Relaxed structures: R-3m TlBiTe2(0001) on R-3c Al2O3(0001)

2 cells of TlBiTe2(0001) on 2 of Al2O3(0001), with [11-20] along [1-210]; the film is strained by +4.8% and +4.8% in the plane and −8.1% along its normal. The learned potential PET-MAD placed the film on the substrate, for up to three pairs of terminations. DFT then relaxed up to 6 Å on each side of the interface, with the rest of the substrate held and the rest of the film rigid, and the same atoms of each slab alone.

The interface (32 Al, 6 Bi, 48 O, 12 Te and 6 Tl atoms), relaxed in r2SCAN+rVV10:
104
Lattice="4.7491 0 0 0 8.2256 0 0 0 51.2" pbc="T T F"
Al 0.001 2.742 6.514
Al 2.375 6.855 6.514
O 3.249 0.062 6.707
O 0.804 1.268 6.707
O 3.071 2.781 6.706
O 0.875 4.175 6.707
O 3.178 5.381 6.707
O 0.697 6.894 6.706
Al 2.375 1.37 7.589
Al 0 5.483 7.589
Al 0 0 7.853
Al 2.375 4.112 7.853
O 1.637 0.089 8.854
O 3.853 1.371 8.854
O 1.634 2.649 8.853
O 4.012 4.202 8.854
O 1.478 5.484 8.854
O 4.009 6.762 8.853
Al 0 2.741 9.728
Al 2.375 6.854 9.728
Al 2.374 1.371 10.185
Al 0 5.484 10.185
O 0.727 1.482 11.031
O 3.295 2.742 11.031
O 0.727 4.001 11.031
O 3.102 5.595 11.031
O 0.92 6.855 11.031
O 3.102 8.114 11.031
Al 0 0 11.869
Al 2.375 4.113 11.869
Al 0 2.742 12.351
Al 2.375 6.855 12.351
O 1.454 0 13.189
O 4.022 1.26 13.189
O 1.647 2.853 13.189
O 3.829 4.113 13.189
O 1.647 5.372 13.189
O 4.022 6.966 13.189
Al 2.375 1.371 14.027
Al 0 5.484 14.027
Al 0 0 14.51
Al 2.375 4.113 14.51
O 3.102 0.111 15.348
O 0.92 1.371 15.348
O 3.102 2.631 15.348
O 0.727 4.224 15.348
O 3.295 5.484 15.348
O 0.727 6.743 15.348
Al 0 2.742 16.186
Al 2.375 6.855 16.186
Al 2.375 1.371 16.669
Al 0 5.484 16.669
O 4.022 1.482 17.507
O 1.454 2.742 17.507
O 4.022 4.001 17.507
O 1.647 5.595 17.507
O 3.829 6.855 17.507
O 1.647 8.114 17.507
Al 2.374 4.117 18.34
Al 0.001 8.222 18.35
Al 0 2.743 18.821
Al 2.375 6.853 18.828
O 3.284 0.015 19.681
O 0.743 1.27 19.695
O 3.102 2.829 19.674
O 0.899 4.107 19.679
O 3.117 5.384 19.665
O 0.734 6.957 19.687
Al 2.384 1.364 20.613
Al 4.741 5.495 20.678
Al 2.367 4.117 20.918
Al 0.008 8.222 20.959
O 1.616 0.056 21.848
O 1.671 2.679 21.829
O 3.917 4.236 21.812
O 1.482 5.397 21.815
O 4.036 6.831 21.832
O 3.914 1.362 21.854
Al 0.007 2.832 22.237
Al 2.382 6.766 22.27
Tl 2.387 1.313 23.91
Te 0.014 2.983 25.147
Te 2.389 6.632 25.11
Bi 2.388 4.118 26.753
Bi 0.013 8.073 26.77
Te 2.388 1.236 28.364
Te 0.013 5.559 28.476
Tl 0.014 2.73 30.456
Tl 2.388 6.843 30.456
Te 2.388 4.1 32.395
Te 0.013 8.213 32.395
Bi 2.386 1.357 34.04
Bi 0.012 5.47 34.04
Te 0.014 2.727 35.682
Te 2.389 6.84 35.682
Tl 2.388 4.101 37.623
Tl 0.014 8.214 37.623
Te 2.388 1.359 39.563
Te 0.013 5.471 39.563
Bi 2.385 6.878 41.156
Bi 0.016 2.767 41.325
Te 0.019 0.036 42.911
Te 2.39 4.058 42.922
Tl 2.393 1.378 44.717

The strained slab of R-3m TlBiTe2(0001) alone (6 Bi, 12 Te and 6 Tl atoms), relaxed in r2SCAN+rVV10:
24
Lattice="4.7491 0 0 0 8.2256 0 0 0 34.56" pbc="T T F"
Tl 2.394 1.307 6.569
Te 0.02 2.663 8.36
Te 2.393 6.899 8.385
Bi 0.02 8.203 9.978
Bi 2.392 4.04 10.138
Te 2.394 1.39 11.725
Te 0.02 5.411 11.704
Tl 0.021 2.715 13.743
Tl 2.395 6.828 13.743
Te 2.395 4.086 15.682
Te 0.02 8.198 15.682
Bi 2.394 1.342 17.327
Bi 0.019 5.455 17.327
Te 0.022 2.713 18.969
Te 2.396 6.825 18.969
Tl 2.395 4.086 20.91
Tl 0.021 8.199 20.91
Te 2.395 1.344 22.849
Te 0.02 5.456 22.849
Bi 2.392 6.863 24.443
Bi 0.023 2.752 24.611
Te 0.026 0.021 26.198
Te 2.397 4.043 26.209
Tl 2.4 1.363 28.004
